Relaxed point defects in Bi10Mo3O24 (C2)

Each is one defect in a periodic cell, named by the atoms that it adds and removes. Nearby atoms may have rearranged, and its site needn't be the most stable one. Unless it was free, the lattice is the bulk crystal's, which may come from another functional.

One interstitial C atom (Bi20CMo6O48, charge -2), loosely relaxed in r2SCAN:
75
Lattice="-0.8753 5.6584 8.6854 -0.8753 -5.6584 8.6854 11.8669 2.8292 -0.0284" pbc="T T T"
O 2.568 0.793 0.716
O 6.987 2.613 1.56
O 9.66 2.285 2.047
Bi 0.603 0.037 2.82
O 4.972 1.442 2.971
O 7.39 0.368 3.218
O 2.094 1.547 3.5
O 2.246 -1.367 3.673
Bi 6.914 2.409 4.009
O -0.412 -1.485 4.368
O -0.382 1.245 4.351
Bi 4.235 -0.39 4.798
O 8.888 4.279 4.983
O 8.833 1.436 5.057
Bi 1.328 2.878 5.115
Bi 1.355 -2.776 5.173
O 3.635 3.256 5.534
O 3.591 -2.312 5.728
O 6.005 1.353 5.748
Bi 10.41 2.872 5.824
O 6.036 -1.412 5.898
O 5.994 4.347 5.994
Bi 7.724 5.602 6.502
Bi 7.754 -0.18 6.568
O 1.048 -0.672 6.78
Bi 4.953 2.727 7.056
Bi 5.058 -2.956 7.177
O 3.347 0.825 7.212
O -0.306 -3.733 7.284
O -0.38 2.024 7.272
O 8.636 -2.042 7.804
O 8.572 3.596 7.937
Mo 2.205 5.413 8.042
Mo 2.19 -0.227 8.066
O 9.721 1.069 8.146
O 9.745 6.862 8.253
O 6.994 6.755 8.452
O 3.268 4.091 8.606
Mo -0.802 -2.79 8.694
O 3.246 -1.549 8.65
O 6.992 1.238 8.73
Mo -0.776 2.963 8.715
Mo 7.973 -3.132 9.125
O 0.602 3.948 9.246
O 0.541 -1.78 9.275
Mo 7.951 2.638 9.297
O 1.597 0.771 9.404
C 6.442 -1.961 9.534
O 10.573 -0.945 10.045
O 6.704 3.67 10.031
Bi 5.228 -0.061 10.126
O 10.624 4.815 10.075
Bi 5.189 5.701 10.337
O 9.067 2.281 10.627
Bi 2.518 -2.883 10.888
Bi 2.53 2.78 10.955
Bi -0.244 0.049 11.5
O 4.197 -1.359 11.643
O 6.597 0.53 11.64
O 4.131 4.286 11.689
O 4.097 1.54 11.799
Bi 8.839 0.029 12.165
Bi 8.839 5.742 12.214
O 1.411 -1.342 12.317
O 1.282 1.514 12.285
Bi 5.984 2.438 12.619
O -1.236 -1.511 12.974
O -1.276 1.246 13.02
Bi 3.329 -0.342 13.356
O 7.994 1.453 13.65
O 8.075 4.357 13.792
O 5.26 1.4 14.387
Bi 9.564 2.865 14.52
O 0.188 -0.699 15.433
O 2.481 0.772 15.848

One interstitial C atom (Bi20CMo6O48, charge -1, atomic moments summing to 0.7 μB), loosely relaxed in r2SCAN:
75
Lattice="-0.8753 5.6584 8.6854 -0.8753 -5.6584 8.6854 11.8669 2.8292 -0.0284" pbc="T T T"
O 2.529 0.793 0.71
O 7.207 2.753 1.594
O 9.834 2.329 1.998
Bi 0.595 0.043 2.813
O 4.981 1.452 2.93
O 7.396 0.377 3.217
O 2.105 1.531 3.523
O 2.238 -1.378 3.667
Bi 6.91 2.377 4.099
O -0.405 1.243 4.343
O -0.424 -1.497 4.374
Bi 4.197 -0.387 4.777
O 8.872 4.275 5.002
O 8.823 1.43 5.07
Bi 1.316 2.871 5.118
Bi 1.318 -2.794 5.157
O 3.615 3.257 5.547
O 3.602 -2.371 5.642
O 5.979 1.341 5.765
Bi 10.415 2.863 5.832
O 6.014 -1.396 5.919
O 5.997 4.301 5.955
Bi 7.713 5.564 6.485
Bi 7.755 -0.223 6.612
O 1.067 -0.65 6.738
Bi 4.999 -2.968 7.096
Bi 4.926 2.718 7.072
O 3.363 0.813 7.212
O -0.328 -3.729 7.268
O -0.43 2.041 7.262
O 8.641 -2.095 7.723
O 8.559 3.616 7.964
Mo 2.221 5.441 8.043
Mo 2.188 -0.237 8.055
O 9.72 1.072 8.149
O 9.718 6.895 8.263
O 7.028 6.755 8.527
O 3.255 -1.564 8.616
O 3.267 4.112 8.618
Mo -0.787 -2.77 8.681
O 6.968 1.265 8.732
Mo -0.798 2.967 8.713
Mo 8.085 -3.201 9.128
O 0.569 -1.746 9.21
O 0.593 3.938 9.21
Mo 7.93 2.651 9.314
O 1.612 0.777 9.392
C 6.599 -1.847 9.631
O 10.616 -0.904 10.057
O 6.681 3.676 10.064
O 10.623 4.818 10.073
Bi 5.163 0.005 10.17
Bi 5.183 5.645 10.362
O 9.042 2.275 10.642
Bi 2.497 -2.897 10.877
Bi 2.492 2.769 10.943
Bi -0.267 0.035 11.5
O 4.164 -1.357 11.623
O 6.58 0.536 11.643
O 4.102 1.531 11.741
O 4.131 4.273 11.695
Bi 8.848 0.03 12.175
Bi 8.843 5.7 12.24
O 1.391 -1.357 12.316
O 1.26 1.5 12.268
Bi 5.985 2.428 12.634
O -1.255 -1.521 12.975
O -1.296 1.245 13.019
Bi 3.3 -0.374 13.355
O 7.967 1.435 13.671
O 8.062 4.345 13.799
O 5.214 1.376 14.382
Bi 9.542 2.858 14.549
O 0.24 -0.654 15.407
O 2.531 0.821 15.9

One interstitial C atom (Bi20CMo6O48, charge +1, atomic moments summing to 0.9 μB), loosely relaxed in r2SCAN:
75
Lattice="-0.8753 5.6584 8.6854 -0.8753 -5.6584 8.6854 11.8669 2.8292 -0.0284" pbc="T T T"
Mo 8.769 2.471 0.608
O 2.442 0.961 0.729
O 9.806 2.134 2.087
Bi 0.359 -0.562 2.589
O 5.022 1.462 2.592
O 7.36 0.397 3.075
O 2.154 -1.568 3.544
O 1.882 1.203 3.451
Bi 6.779 2.386 3.796
O -0.192 1.098 4.156
C 0.988 1.641 4.236
O 11.368 1.263 4.292
Bi 4.122 -0.539 4.686
O 8.742 1.417 5.045
O 8.965 4.349 5.117
Bi 1.286 -2.931 5.173
O 3.592 3.158 5.428
O 5.995 -1.384 5.622
O 5.927 1.357 5.61
Bi 1.353 3.436 5.632
O 3.544 -2.386 5.763
O 5.955 4.306 5.948
Bi 10.189 2.771 6.021
Bi 7.586 -0.113 6.438
Bi 7.632 5.572 6.537
O 1.022 -0.772 6.859
Bi 4.925 2.677 6.961
Bi 5.122 -2.847 7.13
O -0.465 -3.636 7.226
O -0.603 2.036 7.218
O 3.472 0.559 7.302
O 7.99 -2.145 7.826
O 8.623 3.551 7.798
Mo 2.207 -0.392 8.104
O 9.631 1.178 8.073
Mo 2.349 5.782 8.054
O 9.388 6.824 8.239
O 0.283 4.484 8.259
O 2.952 4.165 8.433
Mo 10.972 6.035 8.473
Mo 10.91 0.037 8.662
O 6.935 1.254 8.733
O 3.136 -1.793 8.828
O 6.755 6.719 8.803
Mo 8.03 2.567 9.218
O 0.38 -1.889 9.442
O 1.593 0.642 9.388
O 10.263 -1.065 9.849
O 6.909 3.698 9.98
O 6.522 -2.222 10.22
O -0.756 2.643 10.189
Bi 5.223 5.523 10.15
Bi 5.309 -0.283 10.259
O 9.097 2.166 10.583
Bi 2.462 -2.876 10.81
Bi 2.481 2.628 10.859
Bi -0.253 0.012 11.54
O 4.138 1.335 11.533
O 4.09 -1.445 11.668
O 4.052 4.085 11.654
O 6.593 0.399 11.764
Bi 8.771 0.092 12.239
Bi 8.752 5.686 12.174
O 1.37 1.391 12.306
O 1.291 -1.311 12.447
Bi 5.932 2.43 12.605
O 10.552 4.091 12.987
O -1.31 -1.418 13.118
Bi 3.25 -0.321 13.317
O 7.898 1.494 13.683
O 7.963 4.333 13.768
O 5.141 1.436 14.378
Bi 9.46 2.933 14.51
O 0.865 0.311 15.066
O 3.03 0.982 16.623

One interstitial C atom (Bi20CMo6O48, charge +3, atomic moments summing to 0.7 μB), loosely relaxed in r2SCAN:
75
Lattice="-0.8753 5.6584 8.6854 -0.8753 -5.6584 8.6854 11.8669 2.8292 -0.0284" pbc="T T T"
O 2.37 0.644 0.739
Mo 8.827 2.515 0.688
O 9.951 2.131 2.005
O 4.946 1.225 2.721
Bi 0.596 0.013 2.801
O 7.351 0.139 3.135
O 2.164 1.456 3.582
O 2.19 -1.418 3.652
Bi 6.728 2.095 3.835
O -0.43 -1.538 4.35
O 11.368 4.081 4.297
Bi 4.074 -0.524 4.597
O 8.509 4.353 4.587
O 8.791 1.281 5.03
O 6.357 4.689 4.973
Bi 1.311 -2.855 5.157
Bi 1.557 2.881 5.187
O 3.776 3.37 5.51
O 3.612 -2.453 5.61
O 6.105 -1.413 5.789
O 6.042 1.367 5.763
Bi 10.547 2.708 5.817
Bi 7.718 -0.002 6.552
O 0.8 -0.721 6.658
Bi 7.791 5.8 6.836
O 2.681 1.247 7.07
Bi 4.939 -2.851 7.164
Bi 4.884 2.65 7.163
O -0.4 -3.747 7.328
O -0.488 1.814 7.267
Mo 1.838 -0.006 7.99
O 8.544 -2.09 8.101
O 9.748 1.156 8.097
O 8.589 3.657 8.072
Mo 2.247 5.465 8.051
O 9.569 6.655 8.105
O 3.242 -1.002 8.527
O 3.194 4.047 8.592
Mo 10.969 5.625 8.643
Mo -0.797 -2.709 8.688
O 7.028 1.232 8.74
O 6.974 6.748 8.736
O 0.433 3.874 9.03
O 0.602 -1.703 9.133
O 1.207 0.911 9.375
Mo 8.002 2.592 9.354
O 6.648 -2.247 10.149
Bi 5.008 -0.272 10.058
O 10.621 -0.731 10.166
O 6.783 3.544 10.234
O 10.549 4.798 10.153
Bi 5.181 5.267 10.244
O 9.138 2.138 10.672
Bi 2.421 -3.069 10.762
Bi 2.375 2.666 10.761
O 3.856 1.115 11.164
O 4.04 -1.592 11.449
Bi -0.288 0.06 11.46
O 4.089 4.003 11.667
O 6.471 0.022 11.88
Bi 9.189 0.094 12.095
O 1.409 -1.437 12.202
Bi 8.86 5.6 12.211
O 1.278 1.446 12.264
C 6.501 -0.751 12.896
Bi 3.169 -0.317 13.027
O 10.549 4.079 13.026
O -1.185 -1.479 13.073
Bi 6.304 2.799 13.089
O 7.953 4.139 13.831
O 7.993 1.367 13.85
Bi 9.694 2.795 14.59
O 5.386 1.572 14.698
O 0.415 -0.487 15.267
O 2.651 0.932 16.227

One interstitial Al atom (AlBi20Mo6O48, charge +3), loosely relaxed in r2SCAN:
75
Lattice="-0.8753 5.6584 8.6854 -0.8753 -5.6584 8.6854 11.8669 2.8292 -0.0284" pbc="T T T"
O 2.608 0.761 0.545
O 10.002 2.157 1.91
Bi 0.537 0.021 2.808
O 5.05 1.572 2.773
O 7.409 0.465 3.077
O 2.13 1.528 3.484
O 2.201 -1.38 3.674
Bi 6.886 2.348 4.027
O 11.429 1.273 4.294
O -0.415 1.214 4.356
Bi 4.121 -0.486 4.739
O 8.786 1.417 5.03
Bi 1.341 2.938 4.988
Bi 1.299 -2.863 5.075
O 8.968 4.357 5.23
O 3.633 -2.498 5.523
O 6.005 1.306 5.714
O 3.611 3.337 5.657
O 6.018 -1.412 5.904
Bi 10.489 2.788 5.856
O 6.044 4.224 6.251
Bi 7.71 -0.114 6.515
O 1.083 -0.84 6.577
Bi 7.875 5.554 6.698
Bi 4.977 -2.952 7.066
O -0.666 -3.62 7.156
O 3.201 0.767 7.228
Bi 4.87 2.51 7.174
O -0.045 1.636 7.47
O 9.865 6.53 7.794
Mo 2.227 5.337 7.941
O 8.515 -2.07 8.025
Mo 2.086 -0.398 7.981
O 8.689 3.699 8.037
O 3.176 -1.712 8.356
O 9.583 1.194 8.384
Mo 10.938 0.086 8.645
Mo -0.69 2.81 8.615
O 3.228 3.971 8.553
O 6.921 1.363 8.686
O 6.982 6.932 8.821
O 0.521 -1.792 9.026
O 0.593 3.976 9.035
Mo 7.929 2.703 9.306
Mo 7.916 -2.993 9.409
O 1.758 0.385 9.629
O 6.654 3.772 9.921
O 10.621 -0.899 10.077
O 10.646 4.895 10.103
Bi 5.259 -0.039 10.24
O 6.736 -1.98 10.289
Bi 5.167 5.63 10.259
Bi 2.436 -2.998 10.735
Bi 2.403 3.024 10.74
O 8.83 2.365 10.821
O 3.78 1.356 11.199
Al 2.372 0.109 11.336
O 3.736 -1.145 11.413
Bi -0.638 0.001 11.389
O 4.078 4.278 11.618
O 6.423 0.47 11.863
O 1.246 1.409 12.022
O 1.29 -1.249 12.067
Bi 8.835 5.664 12.194
Bi 8.784 -0.02 12.259
Bi 6.215 2.498 12.83
O 10.494 1.305 12.96
O 10.509 4.068 12.966
O 7.915 1.45 13.753
O 7.915 4.239 13.754
Bi 3.658 -0.376 13.898
O 5.227 1.381 14.424
Bi 9.56 2.872 14.576
O 0.243 -0.565 15.272
O 2.706 0.603 15.798

One interstitial Al atom (AlBi20Mo6O48, charge +1), loosely relaxed in r2SCAN:
75
Lattice="-0.8753 5.6584 8.6854 -0.8753 -5.6584 8.6854 11.8669 2.8292 -0.0284" pbc="T T T"
O 2.503 0.791 0.698
O 9.989 2.052 1.706
Bi 0.526 -0.028 2.812
O 7.594 0.583 2.995
O 4.866 1.518 3.048
O 1.988 1.544 3.446
O 2.186 -1.466 3.605
Bi 8.025 2.815 3.624
O -0.406 -1.51 4.377
O -0.354 1.213 4.442
Al 5.401 2.716 4.405
Bi 4.127 -0.477 4.751
O 8.906 1.362 5.14
Bi 1.324 2.835 5.096
Bi 1.281 -2.828 5.166
O 3.79 2.976 5.335
O 9.008 4.333 5.265
O 3.569 -2.478 5.581
O 5.863 1.376 5.69
O 5.984 -1.416 5.772
O 5.967 4.095 5.831
Bi 10.589 2.808 5.971
Bi 7.598 -0.011 6.404
Bi 7.584 5.412 6.534
O 1.102 -0.68 6.717
Bi 4.991 -2.983 7.037
O -0.574 -3.62 7.235
Bi 4.859 2.661 7.174
O -0.328 1.909 7.301
O 3.347 0.835 7.36
O 8.611 -2.108 7.709
O 8.461 3.632 8.02
Mo 2.216 5.462 8.012
O 9.587 6.685 7.977
Mo 2.144 -0.24 8.108
O 9.546 1.156 8.322
O 3.121 4.008 8.512
Mo 10.979 5.743 8.614
O 6.888 6.836 8.553
O 3.189 -1.566 8.67
Mo 10.897 0.081 8.694
O 6.79 1.293 8.78
Mo 8.058 -3.194 9.023
O 0.421 3.997 9.127
O 0.446 -1.783 9.23
Mo 7.817 2.652 9.356
O 1.516 0.727 9.455
O 6.893 -2.102 9.913
O 6.565 3.718 10.036
O 10.48 -0.934 10.077
O 10.554 4.813 10.05
Bi 5.241 -0.252 10.345
Bi 5.175 5.717 10.433
Bi 2.316 -2.958 10.776
O 8.839 2.297 10.774
Bi 2.436 2.743 10.855
Bi -0.344 0.003 11.497
O 3.994 1.253 11.512
O 4.105 4.233 11.678
O 4.11 -1.509 11.833
O 6.554 0.314 11.849
Bi 8.897 5.603 12.208
O 1.352 -1.351 12.265
Bi 8.908 0.001 12.265
O 1.302 1.415 12.275
Bi 6.145 2.378 12.726
O -1.247 -1.545 13.022
O -1.308 1.241 13.038
Bi 3.065 -0.079 13.172
O 7.913 1.446 13.74
O 7.921 4.278 13.719
O 5.085 1.349 14.307
Bi 9.462 2.905 14.6
O 0.274 -0.496 15.325
O 2.623 0.806 15.976

One interstitial Al atom (AlBi20Mo6O48, charge +2, atomic moments summing to 0.9 μB), loosely relaxed in r2SCAN:
75
Lattice="-0.8753 5.6584 8.6854 -0.8753 -5.6584 8.6854 11.8669 2.8292 -0.0284" pbc="T T T"
O 2.876 0.678 0.722
O 9.992 2.158 1.889
Bi 0.564 0.035 2.83
O 5.034 1.577 2.782
O 7.401 0.504 3.027
O 2.125 1.554 3.485
O 2.188 -1.371 3.694
Bi 6.823 2.347 4.03
O -0.426 1.216 4.35
O 11.402 1.282 4.282
Bi 4.141 -0.515 4.785
O 8.773 1.411 5.025
Bi 1.378 2.991 4.987
Bi 1.304 -2.871 5.067
O 8.949 4.347 5.204
O 3.616 -2.541 5.531
O 5.986 1.265 5.693
O 3.601 3.328 5.67
Bi 10.477 2.767 5.818
O 5.993 -1.461 5.902
O 6.031 4.219 6.288
Bi 7.655 -0.115 6.492
O 1.057 -0.869 6.561
Bi 7.866 5.525 6.692
Bi 4.902 -3.031 7.12
O -0.649 -3.632 7.172
O 3.071 0.862 7.217
Bi 4.796 2.536 7.232
O 0.042 1.555 7.545
O 9.926 6.463 7.705
O 8.516 -2.094 8.025
Mo 2.018 -0.348 7.978
Mo 2.191 5.251 7.981
O 8.684 3.712 8.054
O 3.169 -1.618 8.318
O 9.568 1.192 8.351
Mo 10.928 0.104 8.635
Mo -0.634 2.806 8.589
O 3.355 3.861 8.591
O 6.925 1.362 8.691
O 6.98 6.915 8.791
O 0.63 4.039 8.916
O 0.499 -1.748 9.011
Mo 7.908 2.714 9.312
Mo 7.893 -3.002 9.401
O 1.755 0.387 9.669
O 6.627 3.771 9.932
O 10.633 -0.871 10.077
O 10.716 4.989 10.117
Bi 5.237 -0.047 10.233
Bi 5.116 5.637 10.233
O 6.701 -1.986 10.266
Bi 2.433 -3.029 10.699
Bi 2.44 3.043 10.713
O 8.833 2.373 10.805
O 3.779 1.378 11.21
O 3.738 -1.146 11.367
Bi -0.599 0.023 11.399
Al 2.39 0.113 11.364
O 4.077 4.282 11.635
O 6.423 0.477 11.847
O 1.244 1.396 12.042
O 1.274 -1.229 12.075
Bi 8.801 5.675 12.181
Bi 8.777 -0.008 12.258
Bi 6.186 2.492 12.842
O 10.49 1.328 12.949
O 10.484 4.086 12.951
O 7.911 1.457 13.744
O 7.895 4.243 13.74
Bi 3.6 -0.34 14.001
O 5.224 1.363 14.447
Bi 9.566 2.87 14.542
O 0.359 -0.481 15.163
O 2.863 0.542 15.869

One interstitial P atom (Bi20Mo6O48P, charge -3), loosely relaxed in r2SCAN:
75
Lattice="-0.8753 5.6584 8.6854 -0.8753 -5.6584 8.6854 11.8669 2.8292 -0.0284" pbc="T T T"
O 2.751 0.322 1.089
O 10.065 2.178 1.909
Bi 0.641 -0.062 2.835
O 7.571 0.579 2.931
O 5.05 1.339 2.906
O 2.327 -1.471 3.598
O 2.301 1.32 3.753
Bi 6.786 2.384 3.905
O -0.314 -1.564 4.272
O -0.379 1.186 4.368
Bi 4.118 -0.444 4.632
O 8.829 1.429 5.007
Bi 1.366 2.642 5.305
O 8.948 4.3 5.295
O 3.603 -2.438 5.602
O 6.103 1.356 5.703
O 3.545 3.238 5.701
O 5.932 4.245 5.733
Bi 10.412 2.764 5.887
O 6.013 -1.367 6.095
O 2.189 0.529 6.522
Bi 7.764 -0.068 6.564
Bi 7.496 5.452 6.641
O 10.274 -0.086 6.976
Bi 4.929 -2.948 7.125
Bi 5.094 2.746 7.142
O 1.046 4.543 7.168
O -0.555 1.841 7.424
O 0.87 -4.187 7.622
O 0.636 -1.265 7.671
O 8.969 2.546 7.919
O 8.462 -2.015 8.031
O 9.65 6.872 8.042
Mo -0.176 -2.815 8.056
Mo 2.268 5.378 8.133
Mo 2.326 0.043 8.246
O 6.797 4.043 8.303
O 3.197 -1.469 8.599
O 3.399 4.066 8.616
O 3.66 1.162 8.727
Mo 10.624 5.564 8.748
O 6.954 6.918 8.733
O 6.791 1.348 9.016
Mo 7.973 -3.073 9.354
Mo 7.924 2.684 9.358
O 1.215 0.569 9.532
O 9.483 4.548 9.666
O -0.022 3.364 9.886
P -0.715 -2.971 10.221
Bi 5.456 5.216 10.236
O 6.798 -2.089 10.253
Bi 5.181 -0.138 10.357
O 8.926 2.057 10.702
Bi 2.489 2.603 10.813
O 6.852 3.621 10.78
Bi 2.437 -3.133 10.941
Bi -0.364 -0.249 11.583
O 4.107 1.334 11.568
O 4.038 -1.532 11.689
O 4.15 4.094 11.682
O 6.526 0.385 11.914
O 1.263 1.393 12.231
Bi 8.806 5.637 12.24
O 1.291 -1.511 12.387
Bi 8.826 0.007 12.356
Bi 6.019 2.4 12.74
O 10.544 4.01 13.056
O 10.52 1.312 13.19
Bi 3.208 -0.476 13.4
O 7.938 1.532 13.733
Bi 0.494 2.75 13.717
O 7.836 4.283 13.758
O 5.076 1.314 14.527
Bi 9.454 2.856 14.573
O 2.521 0.729 15.863

One interstitial P atom (Bi20Mo6O48P, charge -1), loosely relaxed in r2SCAN:
75
Lattice="-0.8753 5.6584 8.6854 -0.8753 -5.6584 8.6854 11.8669 2.8292 -0.0284" pbc="T T T"
O 2.457 0.794 0.703
O 9.917 2.121 1.924
O 5.096 1.464 2.662
Bi 0.618 -0.01 2.861
O 7.402 0.357 3.139
O 2.22 -1.393 3.631
O 2.19 1.451 3.635
Bi 6.895 2.447 3.895
O -0.4 -1.511 4.307
O -0.382 1.23 4.374
Bi 4.126 -0.422 4.658
O 8.803 1.476 4.959
Bi 1.289 -2.849 5.105
O 8.917 4.384 5.09
Bi 1.377 2.835 5.21
O 3.597 -2.405 5.527
O 6.123 4.416 5.5
O 6.039 1.552 5.679
O 3.638 3.443 5.74
Bi 10.383 2.863 5.849
O 5.92 -1.257 5.956
Bi 7.696 5.655 6.388
Bi 7.671 -0.062 6.47
P 2.826 0.827 6.924
Bi 4.935 -2.899 7.041
O 0.6 -1.03 6.991
Bi 5.219 3.02 7.075
O -0.416 1.914 7.322
O -0.425 -3.83 7.36
O 8.468 -2.084 7.845
O 4.033 1.313 7.872
O 8.514 3.56 7.913
O 9.621 1.052 8.031
Mo 2.194 5.47 8.039
O 9.635 6.781 8.1
Mo 1.745 -0.633 8.291
O 3.095 -1.795 8.675
Mo 10.865 -0.037 8.681
O 6.945 1.234 8.714
O 3.204 4.15 8.666
Mo 10.951 5.724 8.674
O 6.921 6.924 8.757
Mo 7.972 -3.053 9.268
Mo 7.999 2.558 9.284
O 0.449 3.869 9.285
O 0.322 -1.945 9.526
O 1.565 0.504 9.687
O 10.195 -1.034 9.954
O 10.436 4.743 10.044
O 6.797 -1.988 10.078
Bi 5.166 -0.125 10.185
O 6.856 3.594 10.187
Bi 5.224 5.488 10.277
O 9.171 2.083 10.532
Bi 2.444 2.671 10.77
Bi 2.457 -2.956 10.865
O 4.155 1.419 11.397
Bi -0.251 -0.014 11.522
O 4.109 -1.452 11.61
O 6.588 0.513 11.616
O 4.115 4.121 11.561
Bi 8.88 0.031 12.185
O 1.265 1.508 12.244
Bi 8.823 5.676 12.194
O 1.381 -1.373 12.355
Bi 5.972 2.416 12.53
O 10.527 1.334 13.01
O -1.283 1.247 13.063
Bi 3.283 -0.361 13.302
O 7.873 1.456 13.656
O 8.01 4.344 13.789
O 5.147 1.481 14.332
Bi 9.524 2.848 14.526
O 0.181 -0.656 15.444
O 2.519 0.842 15.9

One interstitial P atom (Bi20Mo6O48P, charge +1), loosely relaxed in r2SCAN:
75
Lattice="-0.8753 5.6584 8.6854 -0.8753 -5.6584 8.6854 11.8669 2.8292 -0.0284" pbc="T T T"
O 2.263 0.874 0.656
P 5.97 1.305 1.768
O 10.106 2.095 1.813
O 7.202 1.108 2.741
O 4.691 1.195 2.729
Bi 0.554 -0.013 2.797
O 2.034 1.558 3.499
O 2.194 -1.41 3.64
O 11.412 1.282 4.307
Bi 7.147 2.859 4.306
O -0.44 1.201 4.37
Bi 4.172 -0.438 4.624
O 8.755 1.497 5.028
Bi 1.294 2.834 5.148
Bi 1.306 -2.806 5.173
O 8.901 4.323 5.19
O 3.558 -2.37 5.589
O 6.057 1.407 5.567
O 3.557 3.329 5.589
O 5.971 -1.367 5.894
Bi 10.475 2.818 5.92
O 6.134 4.154 6.091
Bi 7.666 -0.089 6.484
Bi 7.764 5.61 6.635
O 0.913 -0.822 6.808
O 3.18 0.797 7.016
Bi 4.909 2.576 6.987
Bi 4.921 -2.942 7.084
O -0.448 -3.676 7.294
O -0.23 1.824 7.331
O 8.735 -2.004 7.819
O 9.764 6.679 7.936
Mo 2.102 -0.223 7.991
O 8.82 3.708 7.959
Mo 2.062 5.535 8.044
O 9.604 1.142 8.104
O 3.167 -1.513 8.569
O 7.078 7.128 8.605
Mo 10.888 0.037 8.692
Mo -0.82 2.835 8.659
O 3.133 4.216 8.67
O 6.964 1.652 8.86
Mo 8.14 -2.931 9.239
O 0.483 3.889 9.226
Mo 8.286 2.703 9.346
O 0.363 -1.849 9.412
O 1.58 0.736 9.398
Bi 5.172 4.363 9.824
O 10.309 -0.98 10.015
O 7.038 -1.818 10.074
O 10.504 4.761 10.067
Bi 5.195 -0.209 10.343
O 7.405 3.907 10.373
O 9.333 1.972 10.612
Bi 2.293 -2.891 10.782
Bi 2.367 2.599 10.896
Bi -0.348 -0.006 11.498
O 4.079 1.306 11.488
O 4.123 -1.525 11.692
O 4.129 4.028 11.665
O 6.521 0.311 11.875
Bi 8.892 0.006 12.243
Bi 8.88 5.694 12.165
O 1.355 -1.371 12.31
O 1.282 1.412 12.352
Bi 6.003 2.282 12.718
O 10.438 4.113 12.917
O -1.274 -1.516 13.045
Bi 3.14 -0.392 13.298
O 7.917 1.455 13.736
O 7.93 4.406 13.753
O 5.13 1.338 14.43
Bi 9.489 2.923 14.558
O 0.107 -0.607 15.416
O 2.364 0.916 15.906

One interstitial P atom (Bi20Mo6O48P, charge +3), loosely relaxed in r2SCAN:
75
Lattice="-0.8753 5.6584 8.6854 -0.8753 -5.6584 8.6854 11.8669 2.8292 -0.0284" pbc="T T T"
Mo 8.848 2.571 0.732
O 9.895 2.056 2.082
O 4.592 1.68 2.695
Bi 0.462 -0.114 2.783
O 1.745 1.704 3.122
O 7.379 0.554 3.239
O 2.214 -1.416 3.643
P 5.05 2.798 3.688
Bi 7.527 2.597 4.308
O -0.413 -1.581 4.369
O -0.308 1.108 4.453
Bi 4.203 -0.617 4.742
Bi 1.266 2.795 4.949
O 4.056 2.87 4.9
Bi 1.266 -2.812 5.161
O 9.011 1.124 5.364
O 9.193 4.399 5.422
O 3.631 -2.582 5.494
O 6.295 1.32 5.792
O 5.981 -1.506 5.854
O 6.493 4.022 5.907
Bi 10.693 2.799 6.051
O 1.144 -0.638 6.624
Bi 7.688 -0.227 6.589
Bi 7.812 5.55 6.685
Bi 5.154 2.69 6.935
Bi 4.955 -3.083 7.07
O 3.425 1.007 7.091
O 11 -0.76 7.175
O -0.242 1.876 7.294
Mo 2.253 -0.039 7.901
O 8.601 -2.232 7.994
Mo 2.181 5.439 7.959
O 8.696 3.605 8.169
O 9.757 6.66 8.158
O 3.209 -1.41 8.475
O 9.15 0.982 8.521
O 3.217 4.163 8.65
Mo 10.564 -0.055 8.74
Mo -0.729 2.863 8.693
O 6.553 1.592 8.82
O 6.93 6.898 8.863
O 1.449 -4.743 9.14
O 0.593 3.966 9.149
O 0.038 -1.836 9.321
O 1.561 0.794 9.292
Mo 7.875 2.712 9.433
O 10.256 -1.184 10.045
O 6.794 3.965 10.124
O 10.702 4.836 10.15
O 6.814 -1.965 10.177
Bi 5.317 -0.068 10.237
Bi 1.892 -2.819 10.352
Bi 5.287 5.617 10.368
Bi 2.418 2.87 10.755
O 8.841 2.299 10.867
O 3.889 1.24 11.377
Bi -0.468 0.032 11.465
O 3.96 -1.485 11.594
O 4.126 4.196 11.616
O 6.55 0.436 11.803
O 1.292 -1.28 12.159
O 1.239 1.468 12.217
Bi 8.825 -0.06 12.321
Bi 8.821 5.581 12.312
Bi 6.204 2.443 12.87
O -1.306 -1.626 13.013
Bi 2.868 0.11 12.963
O 10.531 4.029 13.078
O 7.925 1.369 13.797
O 7.867 4.083 13.801
O 5.207 1.311 14.431
Bi 9.531 2.828 14.647
O 0.279 -0.705 15.286
O 2.525 0.781 15.816
